Relaxed structures: P-1 Bi4O7(010) on I4/mcm TlInSe2(100)

1 cell of Bi4O7(010) on 1 of TlInSe2(100), with [100] along [001]; the film is strained by +4.0% and +1.6% in the plane and −1.9% along its normal. The learned potential PET-MAD placed the film on the substrate, for up to three pairs of terminations. DFT then relaxed up to 6 Å on each side of the interface, with the rest of the substrate held and the rest of the film rigid, and the same atoms of each slab alone.

The interface (32 Bi, 12 In, 56 O, 24 Se and 12 Tl atoms), relaxed in r2SCAN+rVV10:
136
Lattice="6.8662 0 0 0 8.0701 0 0 0 64" pbc="T T F"
Se 6.859 1.442 7.224
Se 3.423 6.632 7.222
In 1.712 0.009 8.522
In 5.144 8.065 8.518
Tl 5.144 4.011 8.706
Tl 1.711 4.059 8.709
Se 3.433 1.412 9.961
Se 6.864 6.66 9.959
Se 0 2.636 11.23
Se 3.433 5.432 11.229
Tl 1.716 0 12.623
Tl 5.15 0 12.623
In 1.716 4.035 12.623
In 5.15 4.035 12.623
Se 3.433 2.634 14.024
Se 0 5.436 14.024
Se 0 1.401 15.257
Se 3.433 6.669 15.257
In 1.716 0 16.658
In 5.15 0 16.658
Tl 1.716 4.035 16.658
Tl 5.15 4.035 16.658
Se 3.433 1.401 18.059
Se 0 6.669 18.059
Se 0 2.634 19.292
Se 3.433 5.436 19.292
Tl 1.716 0 20.693
Tl 5.15 0 20.693
In 1.716 4.035 20.693
In 5.15 4.035 20.693
Se 3.433 2.634 22.094
Se 0 5.436 22.094
Se 0 1.401 23.327
Se 3.433 6.669 23.327
In 1.716 0 24.728
In 5.15 0 24.728
Tl 1.716 4.035 24.728
Tl 5.15 4.035 24.728
Se 3.432 1.415 26.114
Se 6.864 6.654 26.11
Se 0.06 2.65 27.399
Se 3.434 5.447 27.385
Tl 1.989 0.315 28.644
Tl 5.384 7.751 28.604
In 5.131 3.973 28.812
In 1.694 4.154 28.899
Se 3.396 2.649 30.195
Se 6.757 5.431 30.229
Bi 6.823 1.186 31.68
Bi 3.354 7.079 32.079
O 1.843 0.555 32.364
O 2.241 5.439 32.493
O 5.779 7.803 32.704
O 6.134 2.764 32.787
O 3.738 7.023 34.2
O 6.389 5.341 34.428
O 3.679 3.603 34.613
Bi 2.086 5.195 34.637
Bi 2.439 1.353 34.699
Bi 5.737 3.328 34.76
Bi 5.811 7.352 34.794
O 0.981 3.004 35.047
O 0.943 7.755 35.155
O 5.165 1.289 35.317
O 2.644 1.06 36.848
O 5.661 3.692 36.821
O 5.454 7.024 36.815
O 2.721 5.61 37.118
Bi 4.589 1.273 37.783
Bi 1.427 3.356 37.772
Bi 4.742 5.326 37.989
Bi 1.559 7.404 37.98
O 3.432 3.086 38.643
O 3.518 7.652 38.877
O 0.657 1.711 38.988
O 0.571 4.981 38.995
O 1.015 7.42 40.496
O 5.218 1.056 40.602
O 5.241 5.802 40.773
Bi 0.419 1.362 41.046
Bi 3.905 3.292 40.987
Bi 0.414 5.397 41.051
Bi 3.794 7.508 41.104
O 2.451 4.988 41.331
O 2.486 1.667 41.495
O 6.68 3.37 41.599
O 0.178 1.021 43.105
O 0.263 5.815 43.108
O 4.171 3.143 43.211
O 4.279 7.724 43.443
Bi 6.128 3.392 44.115
Bi 2.966 5.475 44.103
Bi 3.098 1.453 44.312
Bi 6.281 7.445 44.321
O 4.971 5.205 44.974
O 5.057 1.701 45.208
O 2.196 3.83 45.319
O 2.11 7.1 45.326
O 2.554 1.47 46.827
O 6.757 3.175 46.933
O 6.78 7.921 47.104
Bi 5.444 5.411 47.318
Bi 5.333 1.557 47.435
Bi 1.958 3.481 47.377
Bi 1.953 7.516 47.383
O 3.99 7.107 47.662
O 4.025 3.787 47.826
O 1.353 5.489 47.931
O 1.717 3.14 49.436
O 1.802 7.934 49.44
O 5.71 5.262 49.542
O 5.818 1.773 49.774
Bi 0.8 5.511 50.446
Bi 4.505 7.594 50.435
Bi 4.637 3.572 50.643
Bi 0.954 1.494 50.652
O 6.51 7.324 51.305
O 3.613 1.184 51.611
O 6.586 3.783 51.577
O 3.776 5.883 51.602
O 4.054 3.578 53.13
O 1.394 5.207 53.288
O 1.383 1.866 53.37
Bi 3.4 5.581 53.636
Bi 3.489 1.539 53.685
Bi 6.76 3.479 53.742
Bi 0.292 7.69 53.794
O 5.551 1.28 53.877
O 2.817 7.596 53.986
O 5.468 5.915 54.245
O 3.082 2.068 55.683
O 3.398 5.14 55.738
O 0.224 7.401 55.934
O 0.421 4.185 56.111
Bi 5.872 5.844 56.361
Bi 2.363 3.667 56.758

The strained slab of P-1 Bi4O7(010) alone (32 Bi and 56 O atoms), relaxed in r2SCAN+rVV10:
88
Lattice="6.8662 0 0 0 8.0701 0 0 0 38.4" pbc="T T F"
Bi 6.842 1.173 6.651
Bi 3.333 7.085 7.069
O 1.908 0.65 7.302
O 2.128 5.516 7.491
O 5.838 7.77 7.684
O 6.127 2.747 7.751
O 3.752 7.006 9.174
O 6.401 5.321 9.424
O 3.674 3.589 9.545
Bi 2.052 5.21 9.624
Bi 2.449 1.364 9.687
Bi 5.728 3.31 9.732
Bi 5.818 7.338 9.772
O 0.97 2.987 10.024
O 0.959 7.719 10.116
O 5.166 1.273 10.29
O 2.636 1.061 11.837
O 5.629 3.676 11.795
O 5.453 7.014 11.794
O 2.712 5.606 12.114
Bi 4.581 1.266 12.771
Bi 1.419 3.349 12.759
Bi 4.735 5.319 12.977
Bi 1.551 7.397 12.968
O 3.424 3.079 13.63
O 3.51 7.645 13.864
O 0.65 1.704 13.975
O 0.564 4.974 13.982
O 1.008 7.414 15.483
O 5.211 1.05 15.589
O 5.234 5.795 15.76
Bi 0.411 1.355 16.033
Bi 3.898 3.285 15.974
Bi 0.407 5.391 16.039
Bi 3.786 7.502 16.091
O 2.444 4.981 16.318
O 2.479 1.661 16.482
O 6.672 3.363 16.587
O 0.171 1.014 18.092
O 0.255 5.808 18.096
O 4.163 3.136 18.198
O 4.271 7.717 18.43
Bi 6.12 3.385 19.102
Bi 2.958 5.468 19.091
Bi 3.09 1.446 19.299
Bi 6.274 7.438 19.308
O 4.963 5.199 19.962
O 5.049 1.694 20.195
O 2.189 3.823 20.306
O 2.103 7.093 20.314
O 2.546 1.463 21.814
O 6.75 3.169 21.921
O 6.772 7.914 22.091
Bi 5.437 5.404 22.306
Bi 5.325 1.55 22.423
Bi 1.95 3.474 22.365
Bi 1.946 7.51 22.37
O 3.983 7.101 22.65
O 4.018 3.78 22.814
O 1.345 5.482 22.918
O 1.71 3.133 24.423
O 1.794 7.927 24.427
O 5.702 5.255 24.53
O 5.81 1.766 24.761
Bi 0.793 5.504 25.434
Bi 4.497 7.587 25.422
Bi 0.947 1.487 25.639
Bi 4.629 3.565 25.631
O 6.502 7.318 26.293
O 3.605 1.177 26.599
O 6.578 3.776 26.564
O 3.769 5.876 26.589
O 4.047 3.571 28.118
O 1.386 5.201 28.275
O 1.376 1.859 28.357
Bi 3.393 5.574 28.623
Bi 3.482 1.532 28.672
Bi 6.752 3.472 28.729
Bi 0.284 7.684 28.782
O 5.543 1.273 28.865
O 2.809 7.589 28.974
O 5.461 5.908 29.232
O 3.074 2.061 30.671
O 3.391 5.133 30.725
O 0.216 7.394 30.922
O 0.413 4.178 31.098
Bi 5.865 5.837 31.349
Bi 2.356 3.66 31.746

The interface (32 Bi, 12 In, 56 O, 24 Se and 12 Tl atoms), relaxed in r2SCAN+rVV10:
136
Lattice="6.8662 0 0 0 8.0701 0 0 0 64" pbc="T T F"
Se 6.859 1.442 6.83
Se 3.423 6.632 6.828
In 1.712 0.009 8.128
In 5.144 8.065 8.124
Tl 5.144 4.011 8.312
Tl 1.711 4.059 8.315
Se 3.433 1.412 9.567
Se 6.864 6.66 9.566
Se 0 2.636 10.836
Se 3.433 5.432 10.835
Tl 1.716 0 12.229
Tl 5.15 0 12.229
In 1.716 4.035 12.229
In 5.15 4.035 12.229
Se 3.433 2.634 13.63
Se 0 5.436 13.63
Se 0 1.401 14.863
Se 3.433 6.669 14.863
In 1.716 0 16.264
In 5.15 0 16.264
Tl 1.716 4.035 16.264
Tl 5.15 4.035 16.264
Se 3.433 1.401 17.665
Se 0 6.669 17.665
Se 0 2.634 18.898
Se 3.433 5.436 18.898
Tl 1.716 0 20.299
Tl 5.15 0 20.299
In 1.716 4.035 20.299
In 5.15 4.035 20.299
Se 3.433 2.634 21.7
Se 0 5.436 21.7
Se 0 1.401 22.933
Se 3.433 6.669 22.933
In 1.716 0 24.334
In 5.15 0 24.334
Tl 1.716 4.035 24.334
Tl 5.15 4.035 24.334
Se 3.435 1.401 25.728
Se 6.861 6.685 25.748
Se 6.865 2.631 26.949
Se 3.5 5.489 26.992
Tl 1.83 0.133 28.176
In 1.706 4.1 28.328
In 5.177 4.011 28.444
Tl 5.312 7.887 28.468
Se 3.386 2.578 29.63
Se 0.016 5.421 29.788
Bi 2.448 0.069 31.975
Bi 2.348 4.128 32.475
O 4.295 0.042 32.678
O 4.32 4.2 32.824
O 1.8 1.822 33.008
O 1.824 6.419 33.075
O 1.964 4.098 34.6
O 6.361 5.775 34.706
O 6.335 2.431 34.824
Bi 4.937 0.005 34.879
Bi 4.977 4.15 34.959
Bi 1.46 2.033 35.143
Bi 1.476 6.156 35.182
O 3.461 1.597 35.413
O 3.509 6.449 35.498
O 0.83 0.057 35.57
O 1.348 2.516 37.149
O 1.263 5.786 37.205
O 5.211 7.887 37.183
O 5.282 4.397 37.445
Bi 0.264 0.061 38.131
Bi 3.969 2.145 38.119
Bi 0.418 4.114 38.337
Bi 4.1 6.193 38.328
O 5.974 1.875 38.99
O 6.059 6.44 39.224
O 3.199 0.5 39.335
O 3.113 3.769 39.342
O 3.557 6.209 40.843
O 0.894 7.915 40.949
O 0.917 4.591 41.12
Bi 6.447 2.08 41.334
Bi 2.961 0.15 41.393
Bi 2.956 4.186 41.399
Bi 6.335 6.297 41.451
O 4.993 3.777 41.678
O 5.028 0.456 41.842
O 2.356 2.159 41.947
O 2.805 4.603 43.456
O 2.72 7.88 43.452
O 6.712 1.932 43.558
O 6.82 6.512 43.79
Bi 1.803 2.18 44.462
Bi 5.508 4.264 44.451
Bi 5.639 0.242 44.659
Bi 1.957 6.233 44.668
O 0.646 3.994 45.322
O 0.732 0.489 45.555
O 4.738 2.619 45.666
O 4.652 5.888 45.674
O 5.096 0.258 47.174
O 2.433 1.964 47.281
O 2.456 6.71 47.451
Bi 4.5 2.269 47.725
Bi 1.12 4.199 47.666
Bi 4.495 6.305 47.73
Bi 1.008 0.346 47.783
O 6.532 5.896 48.01
O 6.567 2.575 48.174
O 3.894 4.278 48.278
O 4.259 1.929 49.783
O 4.344 6.722 49.787
O 1.385 4.051 49.89
O 1.493 0.561 50.121
Bi 3.342 4.299 50.794
Bi 0.181 6.383 50.782
Bi 3.496 0.282 50.999
Bi 0.312 2.361 50.991
O 2.185 6.113 51.653
O 2.237 2.611 51.926
O 6.195 4.706 51.919
O 6.123 7.978 51.977
O 6.592 2.358 53.556
O 3.94 4.048 53.648
O 3.971 0.765 53.695
Bi 5.984 0.378 53.992
Bi 5.974 4.335 53.952
Bi 2.483 6.333 54.172
Bi 2.501 2.398 54.257
O 1.12 8.066 54.3
O 1.101 4.682 54.419
O 5.51 6.384 54.575
O 5.64 0.576 56.131
O 5.624 4.098 56.091
O 3.139 6.34 56.307
O 3.137 2.371 56.421
Bi 5.1 6.357 56.677
Bi 4.97 2.349 57.155

The strained slab of P-1 Bi4O7(010) alone (32 Bi and 56 O atoms), relaxed in r2SCAN+rVV10:
88
Lattice="6.8662 0 0 0 8.0701 0 0 0 38.4" pbc="T T F"
Bi 2.463 0.082 6.598
Bi 2.34 4.154 7.098
O 4.272 0.059 7.379
O 4.301 4.178 7.45
O 1.8 1.834 7.639
O 1.825 6.419 7.684
O 1.937 4.115 9.195
O 6.355 5.789 9.331
Bi 4.927 0.028 9.519
O 6.329 2.444 9.457
Bi 4.975 4.158 9.596
Bi 1.456 2.044 9.766
Bi 1.466 6.171 9.809
O 3.461 1.634 10.061
O 3.492 6.464 10.133
O 0.83 0.072 10.201
O 1.341 2.536 11.771
O 1.244 5.788 11.832
O 5.194 7.889 11.84
O 5.274 4.396 12.074
Bi 0.253 0.062 12.769
Bi 3.957 2.145 12.758
Bi 0.406 4.115 12.975
Bi 4.089 6.193 12.966
O 5.962 1.875 13.628
O 6.048 6.441 13.862
O 3.188 0.5 13.973
O 3.102 3.77 13.98
O 3.545 6.21 15.481
O 0.882 7.916 15.588
O 0.905 4.591 15.758
Bi 2.949 0.151 16.032
Bi 6.436 2.081 15.972
Bi 2.945 4.186 16.037
Bi 6.324 6.297 16.09
O 4.982 3.777 16.316
O 5.016 0.457 16.48
O 2.344 2.159 16.585
O 2.793 4.604 18.094
O 2.708 7.88 18.09
O 6.701 1.932 18.197
O 6.809 6.513 18.428
Bi 1.792 2.181 19.1
Bi 5.496 4.264 19.089
Bi 5.628 0.242 19.298
Bi 1.946 6.234 19.306
O 0.635 3.994 19.96
O 0.721 0.489 20.194
O 4.727 2.619 20.305
O 4.641 5.889 20.312
O 5.084 0.259 21.813
O 2.421 1.964 21.919
O 2.444 6.71 22.09
Bi 1.108 4.2 22.304
Bi 0.997 0.346 22.421
Bi 4.488 2.27 22.363
Bi 4.484 6.305 22.368
O 6.521 5.897 22.648
O 6.556 2.576 22.812
O 3.883 4.278 22.916
O 4.247 1.929 24.422
O 4.332 6.723 24.425
O 1.374 4.051 24.528
O 1.482 0.562 24.759
Bi 3.331 4.3 25.432
Bi 0.169 6.383 25.42
Bi 3.485 0.283 25.637
Bi 0.301 2.361 25.629
O 2.174 6.114 26.291
O 2.226 2.612 26.564
O 6.184 4.707 26.558
O 6.112 7.979 26.616
O 6.58 2.359 28.194
O 3.96 0.766 28.333
O 3.929 4.049 28.287
Bi 5.973 0.379 28.63
Bi 5.962 4.336 28.59
Bi 2.471 6.334 28.81
Bi 2.489 2.398 28.896
O 1.109 8.066 28.939
O 1.09 4.683 29.057
O 5.499 6.385 29.213
O 5.612 4.098 30.73
O 5.628 0.576 30.769
O 3.128 6.34 30.946
O 3.126 2.372 31.059
Bi 5.089 6.357 31.316
Bi 4.958 2.35 31.793
